Relaxed structures from a DFT study of a free-standing 1.11 nm thick (0001) film of MoP (P-6m2); 7 atomic layers, both faces Mo-terminated, with 5.5 O atoms/nm² adsorbed in an ordered layer on the top face

They can include metastable forms, forms that only their symmetry keeps from distorting, and reference structures, such as a clean host or a free molecule. Many lattices were held, and may come from another functional.

A film (8 Mo, 1 O and 6 P atoms), relaxed in PBEsol:
15
Lattice="4.8539 2.8024 0 -1.618 2.8024 0 0 0 24.5" pbc="T T F"
Mo 0.02 0.021 7.617
Mo 1.658 2.835 7.607
P 1.649 0.962 8.993
P 3.266 3.763 9.01
Mo 0.031 0.027 10.671
Mo 1.647 2.828 10.654
P 1.65 0.961 12.23
P 3.266 3.762 12.24
Mo 1.66 2.835 13.804
Mo 0.018 0.018 13.857
P 1.66 0.966 15.405
P 3.232 3.741 15.492
Mo 1.536 2.763 16.863
Mo 0.042 0.028 17.098
O 2.89 5.397 18.732

A film (8 Mo, 1 O and 6 P atoms), relaxed in PBEsol:
15
Lattice="4.8539 2.8024 0 -1.618 2.8024 0 0 0 24.5" pbc="T T F"
Mo -0.008 0.024 7.61
Mo 1.601 2.821 7.606
P 1.609 0.957 9.004
P 3.219 3.755 8.993
Mo -0.012 0.021 10.657
Mo 1.606 2.824 10.66
P 1.596 0.95 12.245
P 3.234 3.764 12.233
Mo 1.641 2.844 13.814
Mo 4.804 2.802 13.835
P 1.606 0.955 15.337
P 3.231 3.762 15.571
Mo 1.51 2.768 16.921
Mo 0.114 0.094 16.955
O 1.571 0.935 18.018

A film (8 Mo, 1 O and 6 P atoms), relaxed in r2SCAN:
15
Lattice="4.8539 2.8024 0 -1.618 2.8024 0 0 0 24.5" pbc="T T F"
Mo -0.009 0.023 7.563
Mo 1.602 2.821 7.559
P 1.609 0.957 8.964
P 3.22 3.755 8.955
Mo -0.013 0.021 10.642
Mo 1.606 2.824 10.645
P 1.598 0.951 12.238
P 3.234 3.764 12.233
Mo 1.635 2.841 13.825
Mo 4.809 2.805 13.844
P 1.606 0.956 15.371
P 3.233 3.763 15.604
Mo 0.102 0.087 16.991
Mo 1.52 2.774 16.96
O 1.57 0.935 18.066

A film (8 Mo, 1 O and 6 P atoms), relaxed in PBEsol:
15
Lattice="4.8539 2.8024 0 -1.618 2.8024 0 0 0 24.5" pbc="T T F"
Mo 1.604 2.812 7.605
Mo 4.837 2.81 7.601
P 1.6 0.941 8.992
P 3.22 3.745 8.992
Mo 4.84 2.812 10.648
Mo 1.604 2.812 10.662
P 1.616 0.95 12.239
P 3.21 3.739 12.222
Mo 0.006 0.021 13.786
Mo 1.593 2.806 13.858
P 3.275 3.777 15.32
P 1.546 0.91 15.563
Mo 4.561 2.651 16.875
Mo 1.891 2.978 16.974
O 3.113 1.815 18.125

A film (8 Mo, 1 O and 6 P atoms), relaxed in r2SCAN:
15
Lattice="4.8539 2.8024 0 -1.618 2.8024 0 0 0 24.5" pbc="T T F"
Mo 1.603 2.811 7.559
Mo 4.839 2.811 7.555
P 1.601 0.942 8.955
P 3.219 3.744 8.954
Mo 4.842 2.813 10.631
Mo 1.601 2.81 10.65
P 1.611 0.948 12.237
P 3.211 3.74 12.214
Mo 0 0.017 13.795
Mo 1.597 2.808 13.869
P 3.278 3.778 15.351
P 1.55 0.912 15.595
Mo 4.571 2.656 16.906
Mo 1.902 2.984 17.013
O 3.094 1.804 18.176
